Relaxed point defects in Ge2Y7Na3S8 (P1)

Each is one defect in a periodic cell, named by the atoms that it adds and removes. Nearby atoms may have rearranged, and its site needn't be the most stable one. Unless it was free, the lattice is the bulk crystal's, which may come from another functional.

Na in place of one S atom (Ge6Na10S23Y21, charge +2, atomic moments summing to 0.4 μB), loosely relaxed in r2SCAN:
60
Lattice="-3.4826 -2.9168 9.6096 -8.1879 -6.8634 0.0182 4.5626 -13.7062 0.021" pbc="T T T"
Na -2.381 -4.14 0.009
Y -7.032 -9.404 0.447
Y -1.32 -16.268 0.49
Y -0.078 -9.357 0.47
S -5.936 -11.925 0.961
S 1.022 -11.898 0.978
S -4.764 -5.09 1.009
Na -3.548 -7.722 1.387
Na -4.743 -14.566 1.467
Na 2.205 -14.512 1.492
S -2.346 -10.25 2.023
S -3.562 -17.127 2.053
S -1.109 -3.363 2.109
Y 0.036 -5.899 2.35
Y -1.199 -12.799 2.401
Y -7.008 -5.962 2.4
S -5.939 -8.599 2.837
S 1.055 -8.522 2.838
S -0.156 -15.455 2.896
Y -5.948 -17.872 3.322
Y -4.696 -11.058 3.329
Y -3.532 -4.187 3.377
S -2.146 -6.618 3.835
S -4.687 -20.376 3.934
S -3.445 -13.535 3.914
Y -2.395 -16.139 4.34
Y -1.171 -9.29 4.314
Y -8.199 -9.236 4.315
Na -4.369 -7.527 4.734
Ge 0.001 -11.772 4.811
Ge -6.984 -11.727 4.818
Ge -5.812 -5.043 4.867
Na -5.873 -14.365 5.297
Na 1.106 -14.379 5.338
S -3.535 -10.064 5.746
S -4.735 -16.893 5.755
S -2.287 -3.215 5.764
Y -3.668 -19.303 6.231
Y -2.253 -12.629 6.226
Y -1.063 -5.731 6.209
S -8.349 -15.169 6.711
S -1.371 -15.194 6.722
Na -5.706 -7.757 7.053
Y -4.649 -3.969 7.24
Y -7.081 -17.645 7.268
Y -5.792 -11.078 7.257
S -5.767 -20.199 7.729
S -4.519 -13.37 7.722
S -3.349 -6.459 7.672
Y -2.373 -9.022 8.183
Y -3.576 -15.901 8.269
Y -9.401 -9.05 8.254
S -2.468 -18.495 8.577
S -8.241 -11.56 8.568
S -1.272 -11.544 8.574
Na -7.031 -14.116 9.139
Na -0.05 -14.074 9.118
Ge -4.725 -9.766 9.503
Ge -5.853 -16.69 9.618
Ge -3.452 -2.975 9.584

Na in place of one Ge atom (Ge5Na10S24Y21, charge +3), loosely relaxed in r2SCAN:
60
Lattice="-3.4826 -2.9168 9.6096 -8.1879 -6.8634 0.0182 4.5626 -13.7062 0.021" pbc="T T T"
Na 3.6 -13.128 0.375
Y -0.04 -9.374 0.45
Y -1.244 -16.259 0.48
Y -6.956 -9.462 0.472
S 1.165 -11.967 0.962
S -5.918 -11.886 0.962
S -4.708 -5.113 0.957
Na -4.729 -14.54 1.47
Na -3.467 -7.74 1.462
Na 1.987 -14.772 1.731
S -3.497 -17.268 1.976
S -2.289 -10.289 2.02
S -1.081 -3.335 1.967
Y -1.155 -12.816 2.402
Y 0.052 -5.952 2.379
Y -6.792 -5.959 2.539
S -5.891 -8.556 2.827
S 1.113 -8.565 2.845
S -0.185 -15.49 2.921
Y -4.655 -11.067 3.334
Y -3.428 -4.224 3.335
Y -5.905 -17.876 3.362
S -4.562 -20.38 3.81
S -3.401 -13.549 3.913
S -2.201 -6.657 3.891
Y -2.402 -16.119 4.341
Y -8.115 -9.317 4.323
Y -1.142 -9.284 4.306
Ge -6.933 -11.788 4.808
Ge 0.041 -11.793 4.808
Ge -5.719 -4.937 4.807
Na -5.829 -14.381 5.323
Na 1.139 -14.388 5.321
Na -4.597 -7.546 5.308
S -3.469 -10.084 5.733
S -4.657 -16.957 5.771
S -2.252 -3.213 5.778
Y -2.249 -12.596 6.237
Y -1.022 -5.751 6.21
Y -3.491 -19.466 6.257
S -8.323 -15.159 6.718
S -7.126 -8.32 6.714
S -1.263 -15.212 6.795
Y -4.634 -4.029 7.106
Y -7.026 -17.598 7.225
Y -5.776 -10.828 7.228
S -5.721 -20.23 7.731
S -4.504 -13.316 7.702
S -3.316 -6.378 7.723
Y -3.57 -15.871 8.238
Y -9.241 -9.02 8.201
Y -2.385 -9 8.182
S -1.257 -11.443 8.543
S -2.333 -18.385 8.594
S -8.259 -11.522 8.601
Na 0.025 -13.613 8.964
Na -6.954 -14.081 9.109
Na -5.767 -7.23 9.105
Ge -5.818 -16.702 9.612
Ge -4.622 -9.815 9.591

Na in place of one Ge atom (Ge5Na10S24Y21, charge +4, atomic moments summing to 0.4 μB), loosely relaxed in r2SCAN:
60
Lattice="-3.4826 -2.9168 9.6096 -8.1879 -6.8634 0.0182 4.5626 -13.7062 0.021" pbc="T T T"
Na 3.523 -13.071 0.418
Y -1.247 -16.257 0.486
Y -6.917 -9.579 0.501
Y -0.051 -9.373 0.454
S 1.147 -11.96 0.966
S -5.892 -11.932 0.967
S -4.714 -5.121 0.951
Na -4.726 -14.564 1.475
Na -3.462 -7.744 1.465
Na 1.949 -14.782 1.749
S -3.493 -17.307 1.958
S -2.295 -10.291 2.022
S -1.075 -3.326 1.959
Y -1.162 -12.817 2.407
Y 0.055 -5.971 2.386
Y -6.765 -5.946 2.576
S -5.895 -8.552 2.807
S 1.113 -8.568 2.845
S -0.199 -15.503 2.934
Y -4.639 -11.077 3.346
Y -3.414 -4.225 3.321
Y -5.914 -17.874 3.366
S -4.553 -20.383 3.78
S -3.404 -13.555 3.921
S -2.203 -6.646 3.891
Y -2.427 -16.1 4.337
Y -8.101 -9.314 4.313
Y -1.145 -9.281 4.304
Ge -6.932 -11.78 4.808
Ge 0.039 -11.791 4.811
Ge -5.728 -4.936 4.812
Na -5.84 -14.375 5.327
Na 1.139 -14.383 5.316
Na -4.579 -7.541 5.303
S -3.471 -10.081 5.731
S -4.665 -16.95 5.768
S -2.257 -3.204 5.792
Y -2.249 -12.587 6.245
Y -1.02 -5.747 6.209
Y -3.519 -19.448 6.255
S -8.332 -15.154 6.721
S -7.085 -8.295 6.688
S -1.253 -15.227 6.804
Y -4.661 -4.038 7.068
Y -7.037 -17.585 7.223
Y -5.758 -10.834 7.224
S -5.717 -20.258 7.74
S -4.503 -13.319 7.702
S -3.317 -6.349 7.738
Y -9.139 -8.991 8.143
Y -3.576 -15.872 8.24
Y -2.392 -9.007 8.172
S -1.266 -11.433 8.545
S -2.318 -18.382 8.591
S -8.292 -11.507 8.62
Na 0.025 -13.577 8.948
Na -6.946 -14.08 9.106
Na -5.756 -7.226 9.094
Ge -5.823 -16.709 9.614
Ge -4.626 -9.81 9.591

Na in place of one Y atom (Ge6Na10S24Y20, charge -2), loosely relaxed in r2SCAN:
60
Lattice="-3.4826 -2.9168 9.6096 -8.1879 -6.8634 0.0182 4.5626 -13.7062 0.021" pbc="T T T"
Y -1.198 -16.221 0.44
Y -7.032 -9.376 0.469
Y -0.041 -9.374 0.459
S -5.92 -11.931 0.994
S 1.059 -11.894 0.993
S -4.707 -5.059 0.966
Na -4.717 -14.569 1.487
Na 2.265 -14.545 1.476
Na -3.522 -7.684 1.469
S -2.317 -10.243 2.034
S -1.104 -3.41 2.029
S -3.535 -17.106 2.053
Y -1.174 -12.795 2.395
Y -6.948 -5.928 2.426
Y 0.023 -5.929 2.386
S -0.134 -15.388 2.888
S -5.873 -8.572 2.876
S 1.086 -8.569 2.859
Y -4.697 -11.045 3.339
Y -3.513 -4.159 3.335
Y -5.853 -17.93 3.398
S -4.667 -20.4 3.834
S -3.421 -13.499 3.914
S -2.209 -6.66 3.902
Y -1.155 -9.27 4.331
Y -2.379 -16.192 4.361
Y -8.155 -9.222 4.359
Ge -6.967 -11.778 4.802
Ge 0.015 -11.776 4.813
Ge -5.727 -4.908 4.794
Na -5.843 -14.359 5.318
Na 1.19 -14.35 5.336
Na -4.672 -7.5 5.337
S -2.261 -3.219 5.749
S -4.735 -16.832 5.766
S -3.475 -10.076 5.757
Y -2.253 -12.606 6.238
Y -1.051 -5.742 6.22
Na -3.538 -19.443 6.287
S -8.336 -15.171 6.734
S -1.345 -15.159 6.724
S -7.096 -8.403 6.729
Y -6.987 -17.685 7.246
Y -5.841 -10.79 7.238
Y -4.638 -3.962 7.224
S -4.523 -13.301 7.717
S -3.316 -6.456 7.696
S -5.818 -20.168 7.796
Y -3.566 -15.906 8.223
Y -9.338 -8.968 8.211
Y -2.368 -9.014 8.233
S -8.218 -11.571 8.591
S -1.238 -11.535 8.58
S -2.41 -18.341 8.681
Na -6.991 -14.072 9.126
Na -0.004 -14.071 9.137
Na -5.823 -7.193 9.061
Ge -5.845 -16.664 9.614
Ge -11.587 -9.836 9.603
Ge -4.632 -9.804 9.603

Y in place of one S atom (Ge6Na9S23Y22, charge +1), loosely relaxed in r2SCAN:
60
Lattice="-3.4826 -2.9168 9.6096 -8.1879 -6.8634 0.0182 4.5626 -13.7062 0.021" pbc="T T T"
Y -6.98 -9.383 0.363
Y -0.124 -9.417 0.403
Y -1.343 -16.256 0.461
S -6.01 -11.969 0.898
S 1.009 -11.927 0.924
Na -4.792 -14.6 1.421
Na 2.274 -14.483 1.427
S -4.632 -4.794 1.417
Na -3.347 -7.919 1.944
S -3.585 -17.132 2.013
S -2.342 -10.325 1.971
S -1.11 -3.325 1.987
Y -0.101 -5.91 2.305
Y -1.232 -12.846 2.353
Y -6.943 -5.896 2.377
S -5.82 -8.573 2.744
S 1.007 -8.554 2.761
S -0.167 -15.374 2.868
Y -4.714 -11.142 3.231
Y -5.971 -17.904 3.293
Y -3.42 -3.993 3.628
S -4.662 -20.394 3.867
S -3.49 -13.562 3.862
S -2.25 -6.627 3.903
Y -8.017 -9.221 4.136
Y -2.434 -16.132 4.327
Y -1.176 -9.315 4.285
Ge -7.025 -11.826 4.673
Ge -0.046 -11.777 4.763
Ge -5.828 -4.949 4.836
Na 0.949 -14.286 5.132
Na -5.894 -14.415 5.233
Na -4.654 -7.516 5.318
S -4.756 -16.95 5.725
S -3.502 -10.084 5.662
Y -1.075 -5.881 6.135
Y -3.572 -19.441 6.204
Y -2.331 -12.638 6.169
S -8.369 -15.231 6.685
S -1.393 -15.172 6.699
S -7.292 -8.421 6.681
Y -5.743 -10.987 6.977
Y -7.087 -17.692 7.2
Y -10.013 -9.148 7.189
Y -0.25 -17.692 7.273
S -5.835 -20.186 7.629
S -3.347 -6.449 7.64
S -4.587 -13.366 7.66
Y -3.632 -15.9 8.184
Y -2.432 -9.044 8.158
S -8.214 -11.699 8.394
S -1.355 -11.55 8.539
S -2.536 -18.44 8.603
Na -7.018 -14.159 9.067
Na -0.074 -14.072 9.079
Y -7.636 -9.288 9.144
Na -5.548 -6.908 9.183
Ge -11.416 -9.751 9.465
Ge -4.88 -9.796 9.478
Ge -5.911 -16.712 9.568

Y in place of one S atom (Ge6Na9S23Y22, charge +3), relaxed in r2SCAN:
60
Lattice="-3.4826 -2.9168 9.6096 -8.1879 -6.8634 0.0182 4.5626 -13.7062 0.021" pbc="T T T"
Y -6.952 -9.403 0.309
Y -0.088 -9.399 0.363
Y -1.334 -16.277 0.456
S -4.656 -5.072 0.849
S 1.041 -12.032 0.938
S -5.929 -11.915 0.856
Y 2.333 -14.537 1.241
Na -4.766 -14.54 1.394
Na -3.478 -7.738 1.371
S -1.14 -3.292 1.826
S -2.317 -10.281 1.935
S -3.522 -17.12 1.975
Y -6.888 -5.936 2.236
Y -1.234 -12.805 2.319
Y 0.048 -5.961 2.259
S -0.006 -15.43 2.667
S -5.877 -8.571 2.716
S 1.077 -8.579 2.752
Y -4.685 -11.058 3.21
Y -3.443 -4.248 3.206
Y -5.94 -17.85 3.317
S -4.593 -20.37 3.628
S -3.446 -13.55 3.808
S -2.189 -6.666 3.772
Y -2.405 -16.143 4.228
Y -8.074 -9.31 4.203
Y -1.165 -9.313 4.236
Na 1.322 -14.35 4.649
Ge -5.725 -4.95 4.641
Ge -6.962 -11.793 4.689
Ge 0.02 -11.85 4.754
Na -5.847 -14.396 5.221
Na -4.582 -7.555 5.151
S -3.464 -10.116 5.641
S -2.275 -3.141 5.629
S -4.669 -16.985 5.667
Y -3.412 -19.498 6.061
Y -2.305 -12.64 6.148
Y -1.032 -5.779 6.097
S -1.534 -15.282 6.593
S -8.316 -15.197 6.618
S -7.058 -8.315 6.551
Y -4.58 -4.06 7.039
Na 0.778 -14.643 7.13
Y -5.78 -10.823 7.113
Y -7.018 -17.673 7.162
S -5.464 -20.081 7.65
S -4.555 -13.327 7.621
S -3.303 -6.459 7.565
Y -3.652 -15.884 8.132
Y -9.171 -9.044 8.14
Y -2.347 -9.043 8.103
S -8.196 -11.563 8.459
S -1.23 -11.604 8.481
Na -5.766 -7.226 8.928
Na -6.986 -14.097 9.014
Ge -3.437 -2.908 9.394
Ge -5.862 -16.712 9.541
Na -0.232 -13.947 9.47
Ge -4.619 -9.829 9.483

Y in place of one S atom (Ge6Na9S23Y22, charge +5), relaxed in r2SCAN:
60
Lattice="-3.4826 -2.9168 9.6096 -8.1879 -6.8634 0.0182 4.5626 -13.7062 0.021" pbc="T T T"
Y -6.953 -9.433 0.278
Y -0.062 -9.406 0.38
Y -1.471 -16.383 0.55
S -5.9 -11.939 0.839
S -4.686 -5.089 0.831
S 1.026 -12.058 0.953
Na -3.465 -7.775 1.334
Na -4.747 -14.561 1.374
Y 2.367 -14.502 1.4
S -1.155 -3.305 1.801
S -2.29 -10.321 1.93
S -3.556 -17.159 2.038
Y -6.859 -6.005 2.249
Y 0.075 -5.981 2.252
Y -1.21 -12.831 2.357
S 0.002 -15.47 2.656
S -5.862 -8.588 2.691
S 1.083 -8.595 2.761
Y -4.672 -11.063 3.186
Y -3.417 -4.301 3.17
Y -5.968 -17.84 3.344
S -4.615 -20.414 3.65
S -3.435 -13.575 3.8
S -2.172 -6.693 3.755
Y -8.041 -9.347 4.177
Y -1.174 -9.304 4.221
Y -2.398 -16.143 4.259
Ge -6.936 -11.808 4.674
Ge -5.72 -4.962 4.68
Na 1.298 -14.5 4.777
Ge 0.025 -11.879 4.787
Na -5.848 -14.397 5.181
Na -4.578 -7.556 5.151
S -3.472 -10.097 5.633
S -2.2 -3.206 5.573
S -4.645 -16.971 5.685
Y -3.483 -19.543 5.939
Y -2.385 -12.57 6.113
Y -1.005 -5.795 6.086
S -7.082 -8.302 6.547
S -1.47 -15.342 6.633
S -8.295 -15.204 6.621
Y -4.409 -3.941 6.936
Y -6.993 -17.574 7.142
Y -5.813 -10.79 7.112
Na 0.396 -13.782 7.172
S -3.305 -6.45 7.539
S -4.596 -13.287 7.616
S -5.415 -20.092 7.666
Y -3.679 -15.69 8.089
Y -9.249 -9.038 8.084
Y -2.336 -9.046 8.09
S -8.213 -11.541 8.445
S -1.175 -11.665 8.46
Na -5.699 -7.343 8.903
Na -6.991 -14.085 9.027
Ge -3.493 -2.935 9.413
Ge -5.743 -16.755 9.53
Ge -4.593 -9.861 9.48
Na -0.233 -14.076 9.589

Y in place of one S atom (Ge6Na9S23Y22, charge -1), loosely relaxed in r2SCAN:
60
Lattice="-3.4826 -2.9168 9.6096 -8.1879 -6.8634 0.0182 4.5626 -13.7062 0.021" pbc="T T T"
Ge -2.372 -13.75 0.031
Y -6.956 -9.422 0.492
Y -0.063 -9.403 0.476
Y -1.319 -16.261 0.553
S -4.741 -5.098 0.861
S -5.874 -11.947 0.998
S 1.065 -11.928 0.997
Na -3.51 -7.787 1.427
Na -4.73 -14.55 1.49
Na 2.261 -14.542 1.59
S -1.038 -3.387 1.89
S -2.329 -10.264 2.048
S -3.521 -17.117 2.054
Y -1.193 -12.782 2.427
Y 0.065 -5.957 2.378
Y -6.866 -5.929 2.356
S -5.858 -8.544 2.867
S 1.115 -8.539 2.855
S -0.096 -15.456 2.969
Y -3.297 -4.383 2.993
Y -5.921 -17.823 3.326
Y -4.722 -11.033 3.362
S -4.488 -20.254 3.87
S -3.454 -13.509 3.946
S -2.21 -6.703 3.865
Y -2.447 -16.071 4.321
Y -8.2 -9.268 4.258
Y -1.174 -9.227 4.34
Ge -7.015 -11.777 4.823
Ge -0.011 -11.702 4.799
Ge -5.567 -4.852 4.875
Na 1.561 -13.747 5.22
Na -4.609 -7.534 5.315
Na -5.874 -14.358 5.352
Y 0.788 -16.423 5.544
S -4.672 -16.928 5.785
S -3.478 -10.078 5.767
Y -3.42 -19.44 6.237
Y -1.165 -5.703 6.239
Y -2.267 -12.58 6.252
S -8.327 -15.15 6.731
S -7.12 -8.311 6.656
S -1.366 -15.189 6.75
Y -5.836 -10.811 7.226
Y -7.029 -17.631 7.272
Y -4.818 -4.285 7.628
S -5.728 -20.151 7.712
S -4.541 -13.323 7.722
S -3.334 -6.568 7.783
Y -9.31 -9.053 8.176
Y -2.337 -9.053 8.236
Y -3.586 -15.865 8.27
S -8.209 -11.574 8.577
S -1.222 -11.583 8.598
S -2.578 -18.495 8.735
Na -6.988 -14.072 9.122
Na -0.008 -14.086 9.103
Na -5.798 -7.33 9.056
Ge -11.602 -9.823 9.604
Ge -4.632 -9.842 9.612

Y in place of one S atom (Ge6Na9S23Y22, charge +2, atomic moments summing to 0.7 μB), loosely relaxed in r2SCAN:
60
Lattice="-3.4826 -2.9168 9.6096 -8.1879 -6.8634 0.0182 4.5626 -13.7062 0.021" pbc="T T T"
Y -6.978 -9.373 0.359
Y -0.117 -9.415 0.398
Y -1.356 -16.253 0.461
S -6.016 -11.972 0.897
S 1.003 -11.921 0.923
Na -4.79 -14.596 1.422
Na 2.26 -14.492 1.43
S -4.64 -4.783 1.411
Na -3.347 -7.926 1.941
S -3.585 -17.137 2.005
S -2.344 -10.335 1.974
S -1.116 -3.335 1.996
Y -0.1 -5.907 2.305
Y -1.214 -12.843 2.352
Y -6.945 -5.904 2.367
S -5.821 -8.565 2.744
S 1.009 -8.558 2.766
S -0.182 -15.375 2.881
Y -4.723 -11.141 3.222
Y -5.958 -17.901 3.292
Y -3.416 -3.999 3.608
S -4.655 -20.388 3.865
S -3.481 -13.55 3.862
S -2.249 -6.636 3.903
Y -8.029 -9.224 4.14
Y -2.437 -16.145 4.316
Y -1.182 -9.309 4.277
Ge -7.026 -11.815 4.674
Ge -0.039 -11.76 4.761
Ge -5.82 -4.938 4.838
Na 0.965 -14.283 5.13
Na -5.896 -14.416 5.227
Na -4.655 -7.519 5.317
S -4.753 -16.952 5.722
S -3.506 -10.11 5.661
Y -1.076 -5.877 6.139
Y -3.558 -19.448 6.205
Y -2.289 -12.65 6.178
S -8.39 -15.235 6.689
S -1.406 -15.192 6.702
S -7.285 -8.414 6.667
Y -5.751 -10.992 6.982
Y -7.081 -17.686 7.204
Y -10.023 -9.127 7.221
Y -0.251 -17.708 7.288
S -5.828 -20.161 7.636
S -4.57 -13.361 7.638
S -3.348 -6.456 7.641
Y -3.642 -15.903 8.191
Y -2.447 -9.036 8.157
S -8.215 -11.691 8.391
S -1.342 -11.539 8.535
S -2.538 -18.443 8.603
Na -7.021 -14.152 9.059
Na -0.079 -14.073 9.077
Y -7.624 -9.277 9.143
Na -5.545 -6.91 9.187
Ge -11.464 -9.767 9.483
Ge -4.866 -9.822 9.49
Ge -5.898 -16.705 9.568

Y in place of one S atom (Ge6Na9S23Y22, charge +4, atomic moments summing to 0.4 μB), relaxed in r2SCAN:
60
Lattice="-3.4826 -2.9168 9.6096 -8.1879 -6.8634 0.0182 4.5626 -13.7062 0.021" pbc="T T T"
Y -6.946 -9.421 0.285
Y -0.07 -9.416 0.37
Y -1.415 -16.328 0.504
S -5.915 -11.934 0.84
S -4.677 -5.079 0.825
S 1.029 -12.061 0.96
Y 2.362 -14.531 1.33
Na -3.473 -7.757 1.34
Na -4.757 -14.561 1.374
S -1.14 -3.31 1.808
S -2.298 -10.306 1.934
S -3.536 -17.142 2.014
Y -6.866 -5.98 2.248
Y -1.218 -12.834 2.349
Y 0.07 -5.982 2.254
S 0.006 -15.457 2.659
S -5.864 -8.584 2.701
S 1.086 -8.602 2.756
Y -4.681 -11.062 3.186
Y -3.424 -4.29 3.176
Y -5.955 -17.86 3.346
S -4.607 -20.407 3.65
S -3.447 -13.572 3.798
S -2.175 -6.691 3.756
Y -2.39 -16.148 4.242
Y -8.05 -9.344 4.186
Y -1.165 -9.316 4.225
Ge -6.939 -11.814 4.679
Ge -5.71 -4.955 4.661
Na 1.314 -14.492 4.767
Ge 0.021 -11.873 4.785
Na -5.841 -14.403 5.194
Na -4.576 -7.555 5.152
S -3.472 -10.106 5.633
S -2.219 -3.207 5.586
S -4.641 -16.983 5.68
Y -3.433 -19.533 5.988
Y -2.385 -12.596 6.115
Y -1.021 -5.786 6.085
S -7.069 -8.319 6.548
S -1.485 -15.314 6.608
S -8.304 -15.195 6.617
Y -4.481 -3.954 6.984
Y -5.803 -10.813 7.114
Y -6.987 -17.571 7.151
Na 0.393 -13.785 7.162
S -5.426 -20.091 7.648
S -4.575 -13.328 7.623
S -3.303 -6.454 7.55
Y -3.653 -15.801 8.124
Y -9.251 -9.03 8.085
Y -2.339 -9.049 8.091
S -8.208 -11.544 8.446
S -1.183 -11.672 8.461
Na -5.722 -7.297 8.906
Na -6.988 -14.087 9.026
Ge -3.458 -2.925 9.415
Ge -5.81 -16.718 9.544
Ge -4.596 -9.858 9.479
Na -0.225 -14.086 9.586

Y in place of one Ge atom (Ge5Na9S24Y22, charge +1), loosely relaxed in r2SCAN:
60
Lattice="-3.4826 -2.9168 9.6096 -8.1879 -6.8634 0.0182 4.5626 -13.7062 0.021" pbc="T T T"
Y -7.058 -9.4 0.416
Y -1.232 -16.231 0.533
Y -0.049 -9.358 0.464
S 1.149 -11.964 0.928
S -4.798 -5.122 0.903
S -5.929 -11.869 0.956
Na -3.522 -7.723 1.438
Na -4.748 -14.482 1.527
S -2.286 -10.275 2.004
S -1.131 -3.357 1.986
S -3.494 -17.066 2.084
Na 2.131 -14.724 2.244
Y -1.185 -12.812 2.428
Y -7.011 -5.939 2.41
Y 0.044 -5.929 2.359
S 1.12 -8.575 2.842
S -5.923 -8.542 2.78
S -0.188 -15.487 2.951
Y -5.856 -17.927 3.333
Y -4.688 -11.027 3.314
Y -3.478 -4.289 3.274
S -3.394 -13.537 3.938
S -2.208 -6.69 3.87
S -4.584 -20.373 4.073
Y -8.104 -9.304 4.326
Y -1.134 -9.288 4.295
Y -2.375 -16.142 4.413
Ge -5.774 -4.997 4.712
Ge -6.931 -11.795 4.793
Ge 0.051 -11.81 4.806
Na -4.614 -7.574 5.246
Na -5.828 -14.375 5.295
Na 1.139 -14.376 5.45
S -3.458 -10.089 5.73
S -2.244 -3.236 5.665
S -4.66 -16.944 5.801
Y -2.251 -12.574 6.237
Y -1.036 -5.762 6.18
Y -3.424 -19.438 6.302
S -8.301 -15.166 6.695
S -7.126 -8.32 6.746
Y -4.551 -4.132 6.937
S -1.19 -15.207 6.97
Y -7.029 -17.607 7.222
Y -5.806 -10.798 7.219
S -3.323 -6.465 7.647
S -4.54 -13.288 7.709
S -5.715 -20.155 7.766
Y -9.355 -9.015 8.135
Y -3.684 -15.816 8.181
Y -2.365 -8.973 8.197
S -8.294 -11.511 8.569
S -1.273 -11.451 8.553
S -2.252 -18.296 8.724
Na -7.007 -14.051 9.111
Na -5.768 -7.222 9.108
Na 0.187 -13.458 9.194
Y -0.345 -16.417 9.399
Ge -5.852 -16.688 9.625
Ge -4.635 -9.801 9.582

Y in place of one Ge atom (Ge5Na9S24Y22, charge +3, atomic moments summing to 1.3 μB), loosely relaxed in r2SCAN:
60
Lattice="-3.4826 -2.9168 9.6096 -8.1879 -6.8634 0.0182 4.5626 -13.7062 0.021" pbc="T T T"
Y -7.016 -9.439 0.422
Y -1.221 -16.235 0.51
Y -0.059 -9.358 0.46
S -4.776 -5.118 0.904
S 1.12 -11.978 0.986
S -5.929 -11.873 0.957
Na -3.511 -7.733 1.438
Na -4.751 -14.492 1.527
S -2.301 -10.287 2.014
S -1.103 -3.288 1.96
S -3.523 -17.126 2.063
Na 2.063 -14.732 2.288
Y -1.197 -12.823 2.432
Y -7.002 -5.947 2.389
Y 0.051 -5.93 2.361
S 1.105 -8.564 2.847
S -5.923 -8.543 2.781
S -0.231 -15.501 2.958
Y -3.486 -4.297 3.226
Y -4.675 -11.031 3.314
Y -5.889 -17.882 3.378
S -2.194 -6.667 3.863
S -4.591 -20.351 4.012
S -3.402 -13.547 3.957
Y -8.091 -9.293 4.335
Y -1.149 -9.286 4.3
Y -2.408 -16.149 4.377
Ge -5.793 -4.993 4.671
Ge -6.933 -11.781 4.795
Ge 0.033 -11.805 4.815
Na -4.616 -7.584 5.237
Na -5.835 -14.371 5.312
Na 1.135 -14.371 5.459
S -3.462 -10.099 5.737
S -2.236 -3.239 5.662
S -4.66 -16.943 5.808
Y -1.001 -5.773 6.179
Y -3.424 -19.457 6.291
Y -2.246 -12.586 6.264
S -8.313 -15.171 6.703
S -7.133 -8.32 6.749
Y -4.519 -4.181 6.861
S -1.167 -15.232 6.978
Y -7.032 -17.598 7.222
Y -5.804 -10.798 7.228
S -3.304 -6.449 7.646
S -5.692 -20.155 7.743
S -4.519 -13.3 7.71
Y -3.675 -15.846 8.212
Y -9.356 -9.01 8.171
Y -2.379 -8.98 8.192
S -8.295 -11.5 8.574
S -1.277 -11.432 8.554
S -2.227 -18.286 8.683
Na -6.999 -14.063 9.114
Na -5.77 -7.221 9.104
Na -7.949 -20.247 9.179
Y -0.342 -16.333 9.478
Ge -5.861 -16.702 9.627
Ge -4.63 -9.807 9.593

Y in place of one Ge atom (Ge5Na9S24Y22, charge +5), relaxed in r2SCAN:
60
Lattice="-3.4826 -2.9168 9.6096 -8.1879 -6.8634 0.0182 4.5626 -13.7062 0.021" pbc="T T T"
Y -1.255 -16.285 0.434
Y -6.937 -9.484 0.483
Y -0.067 -9.363 0.466
S -4.605 -5.078 0.948
Y 3.575 -12.76 0.995
S 1.121 -11.975 0.99
S -5.913 -11.896 0.969
Na -4.761 -14.553 1.433
Na 1.843 -15.128 1.474
Na -3.418 -7.783 1.46
S -3.508 -17.423 1.849
S -2.29 -10.312 2.034
S -1.05 -3.363 1.975
Y -1.196 -12.844 2.439
Y 0.054 -5.95 2.385
Y -6.456 -6.034 2.619
S -5.824 -8.61 2.849
S -0.217 -15.503 2.916
S 1.087 -8.544 2.859
Y -4.641 -11.107 3.339
Y -3.36 -4.203 3.382
Y -6.011 -17.755 3.508
S -4.529 -20.368 3.553
S -3.431 -13.593 3.912
S -2.205 -6.643 3.905
Y -8.081 -9.339 4.32
Y -1.198 -9.264 4.318
Y -2.393 -16.111 4.361
Ge -6.934 -11.79 4.813
Ge 0.004 -11.798 4.861
Ge -5.672 -4.885 4.884
Na 1.158 -14.395 5.209
Na -5.85 -14.365 5.352
Na -4.569 -7.543 5.377
S -3.481 -10.086 5.746
S -4.665 -16.96 5.77
S -2.237 -3.187 5.791
Y -3.462 -19.457 6.231
Y -2.339 -12.579 6.243
Y -1.014 -5.752 6.23
S -8.333 -15.153 6.725
S -7.111 -8.296 6.679
S -1.324 -15.219 6.755
Y -5.788 -10.826 7.235
Y -4.574 -3.963 7.229
Y -7.063 -17.549 7.254
S -5.651 -20.225 7.666
S -4.539 -13.325 7.732
S -3.311 -6.345 7.738
Y -3.607 -15.873 8.215
Y -9.204 -9.001 8.191
Y -2.382 -8.989 8.193
Na 0.063 -13.624 8.394
S -2.373 -18.398 8.54
S -8.267 -11.501 8.621
S -1.281 -11.453 8.559
Na -6.968 -14.083 9.136
Na -5.733 -7.245 9.053
Ge -5.82 -16.713 9.634
Ge -4.619 -9.815 9.588
